Relaxed point defects in Zn4MgO5 (Cmc21)

Each is one defect in a periodic cell, named by the atoms that it adds and removes. Nearby atoms may have rearranged, and its site needn't be the most stable one. Unless it was free, the lattice is the bulk crystal's, which may come from another functional.

Zn in place of one O atom (Mg12O59Zn49, charge -2), relaxed in r2SCAN:
120
Lattice="9.7432 0 0 0 0 -10.3765 4.8716 14.0182 0" pbc="T T T"
Zn 3.23 1.861 -10.367
Zn 9.737 1.869 -10.375
Zn 4.859 4.653 -10.372
Zn 11.33 4.71 -10.347
Mg 8.157 10.21 -10.345
Mg 4.885 10.256 -10.337
Zn 9.754 13.071 -10.349
Zn 9.722 7.62 -8.478
O 6.465 1.81 -8.401
O 3.234 1.883 -8.388
O 9.775 1.922 -8.399
O 8.02 4.459 -8.42
O 4.848 4.624 -8.386
O 11.385 4.729 -8.353
O 3.301 7.495 -8.425
O 6.404 7.484 -8.409
O 4.918 10.276 -8.376
O 8.216 10.264 -8.363
O 11.511 10.469 -8.434
O 6.517 13.082 -8.394
O 9.753 13.074 -8.37
O 13.072 13.151 -8.403
Zn 7.896 6.323 -7.927
Zn 1.612 0.93 -7.781
Zn 4.833 0.916 -7.77
Zn 8.15 0.991 -7.791
Mg 6.407 3.634 -7.774
Mg 3.225 3.726 -7.786
Mg 9.745 3.783 -7.817
Zn 4.849 6.493 -7.792
Zn 3.255 9.366 -7.763
Zn 6.556 9.356 -7.772
Zn 4.895 12.155 -7.765
Zn 8.125 12.159 -7.762
Zn 11.445 12.296 -7.745
Zn 11.585 6.537 -7.578
Zn 9.963 9.677 -7.528
O 9.752 3.745 -5.857
O 8.114 6.541 -5.924
O 1.619 0.942 -5.796
O 4.861 0.936 -5.789
O 8.121 0.964 -5.805
O 3.245 3.729 -5.824
O 6.461 3.729 -5.821
O 4.859 6.53 -5.817
O 3.273 9.382 -5.771
O 6.525 9.388 -5.796
O 4.889 12.141 -5.785
O 8.124 12.151 -5.783
O 11.401 12.165 -5.768
O 11.424 6.512 -5.639
O 9.774 9.502 -5.574
Zn 8.114 4.652 -5.263
Zn 6.49 7.496 -5.285
Zn 9.751 7.534 -5.324
Zn 3.241 1.861 -5.155
Zn 6.485 1.855 -5.161
Zn 9.744 1.883 -5.178
Zn 4.851 4.664 -5.16
Mg 4.902 10.283 -5.188
Zn 6.507 13.098 -5.169
Zn 9.757 13.085 -5.17
Zn 13.031 13.121 -5.177
Zn 1.619 4.606 -5.141
Zn 3.301 7.526 -5.136
Mg 8.091 10.323 -5.11
Mg 11.453 10.335 -5.082
O 8.107 4.595 -3.296
O 6.436 7.498 -3.311
O 9.711 7.47 -3.278
O 3.239 1.895 -3.18
O 6.484 1.87 -3.19
O 9.74 1.891 -3.2
O 1.612 4.624 -3.175
O 4.855 4.648 -3.185
O 3.265 7.493 -3.17
O 4.884 10.28 -3.222
O 8.093 10.284 -3.157
O 6.515 13.079 -3.187
O 9.744 13.071 -3.189
O 13.011 13.086 -3.198
O 11.412 10.29 -3.137
Zn 8.052 6.499 -2.84
Zn 11.364 6.531 -2.716
Zn 1.612 0.935 -2.592
Zn 4.855 0.928 -2.59
Zn 8.119 0.939 -2.594
Mg 3.237 3.745 -2.558
Mg 6.485 3.736 -2.614
Mg 9.72 3.746 -2.591
Zn 4.882 6.525 -2.589
Zn 6.482 9.326 -2.556
Zn 9.749 9.356 -2.642
Zn 4.888 12.152 -2.573
Zn 11.383 12.184 -2.555
Zn 3.289 9.356 -2.525
Zn 8.13 12.157 -2.523
O 7.888 6.406 -0.893
O 6.445 3.692 -0.655
O 11.321 6.544 -0.712
O 1.612 0.922 -0.612
O 4.842 0.913 -0.611
O 8.119 0.932 -0.617
O 3.205 3.749 -0.597
O 9.723 3.754 -0.625
O 4.814 6.525 -0.615
O 6.504 9.34 -0.576
O 9.758 9.287 -0.636
O 3.26 9.356 -0.558
O 4.885 12.107 -0.598
O 8.139 12.085 -0.552
O 11.374 12.132 -0.592
Zn 9.535 7.314 -0.393
Zn 6.477 1.83 -0.002
Zn 8.06 4.642 -0.021
Zn 6.463 7.447 -0.024
Zn 3.183 7.463 -0.03
Mg 11.361 10.258 -0.006
Zn 6.512 13.068 -0.001
Zn 13.01 13.077 -0.004

Zn in place of one O atom (Mg12O59Zn49, charge +3, atomic moments summing to 0.6 μB), relaxed in r2SCAN:
120
Lattice="9.7432 0 0 0 0 -10.3765 4.8716 14.0182 0" pbc="T T T"
Zn 9.745 1.808 -10.367
Mg 8.088 10.318 -10.372
Mg 11.395 10.314 -10.373
Zn 4.877 4.656 -10.329
Zn 3.235 7.471 -10.345
Zn 6.502 7.471 -10.343
Zn 9.754 6.09 -9.249
O 3.229 1.905 -8.419
O 6.502 1.903 -8.417
O 9.742 1.874 -8.4
O 4.873 4.673 -8.358
O 8.221 4.745 -8.414
O 11.273 4.744 -8.411
O 3.239 7.472 -8.358
O 6.511 7.475 -8.356
O 4.867 10.268 -8.428
O 8.121 10.258 -8.4
O 11.364 10.257 -8.402
O 6.487 13.078 -8.432
O 9.746 13.08 -8.433
O 13.005 13.08 -8.429
Zn 1.626 0.917 -7.807
Zn 4.861 0.94 -7.831
Zn 8.109 0.922 -7.807
Mg 3.243 3.742 -7.791
Mg 6.504 3.742 -7.794
Zn 3.267 9.375 -7.752
Zn 6.468 9.379 -7.753
Zn 4.876 12.154 -7.784
Zn 8.109 12.204 -7.801
Zn 11.384 12.202 -7.8
Mg 9.745 3.659 -7.695
Zn 4.878 6.539 -7.749
Zn 9.744 9.62 -7.649
Zn 7.914 6.512 -7.524
Zn 11.592 6.506 -7.514
O 4.865 0.947 -5.856
O 1.62 0.941 -5.835
O 8.115 0.944 -5.834
O 9.742 3.738 -5.758
O 3.224 3.769 -5.831
O 6.514 3.768 -5.833
O 4.869 6.547 -5.775
O 3.256 9.34 -5.786
O 6.484 9.344 -5.788
O 4.88 12.128 -5.814
O 8.13 12.135 -5.838
O 11.373 12.136 -5.837
O 9.743 9.341 -5.741
O 8.125 6.548 -5.636
O 11.353 6.549 -5.631
Zn 9.74 1.815 -5.165
Zn 3.243 1.856 -5.216
Zn 6.485 1.855 -5.219
Zn 4.87 4.655 -5.173
Mg 4.87 10.284 -5.178
Mg 8.08 10.298 -5.203
Mg 11.406 10.298 -5.203
Zn 6.505 13.087 -5.22
Zn 9.753 13.094 -5.231
Zn 13.004 13.089 -5.22
Zn 1.621 4.609 -5.088
Zn 8.117 4.607 -5.09
Zn 3.296 7.516 -5.095
Zn 6.439 7.52 -5.099
Zn 9.736 7.51 -5.035
O 8.066 10.304 -3.252
O 11.422 10.302 -3.253
O 9.749 13.048 -3.25
O 3.251 1.862 -3.245
O 6.488 1.861 -3.247
O 9.742 1.866 -3.203
O 4.871 4.659 -3.199
O 4.871 10.257 -3.211
O 6.49 13.078 -3.244
O 13.008 13.08 -3.243
O 1.63 4.62 -3.114
O 8.11 4.618 -3.116
O 3.248 7.462 -3.122
O 6.482 7.468 -3.126
O 9.732 7.504 -2.984
Zn 4.87 0.902 -2.658
Zn 9.744 9.583 -2.692
Zn 1.629 0.921 -2.633
Zn 8.108 0.923 -2.631
Mg 3.286 3.691 -2.609
Mg 6.455 3.688 -2.611
Mg 9.742 3.69 -2.572
Zn 8.04 6.469 -2.614
Zn 11.424 6.472 -2.614
Zn 4.879 12.153 -2.606
Zn 8.107 12.194 -2.595
Zn 11.392 12.191 -2.596
Zn 4.869 6.5 -2.533
Zn 3.257 9.365 -2.549
Zn 6.486 9.369 -2.549
Zn 9.733 7.689 -0.813
O 4.872 0.903 -0.674
O 9.741 9.533 -0.672
O 1.624 0.944 -0.649
O 8.12 0.943 -0.646
O 3.315 3.689 -0.639
O 6.435 3.689 -0.641
O 9.747 3.733 -0.592
O 6.514 9.322 -0.574
O 12.97 9.321 -0.575
O 4.874 12.11 -0.63
O 11.391 12.148 -0.625
O 8.104 12.153 -0.623
O 4.87 6.532 -0.549
O 8.219 6.489 -0.471
O 11.258 6.492 -0.464
Zn 1.713 4.502 -0.082
Zn 8.037 4.504 -0.086
Zn 3.27 1.788 -0.011
Zn 6.473 1.79 -0.011
Mg 4.87 10.253 -0.02
Zn 6.475 13.09 -0.036
Zn 9.752 13.062 -0.042
Zn 13.017 13.088 -0.034
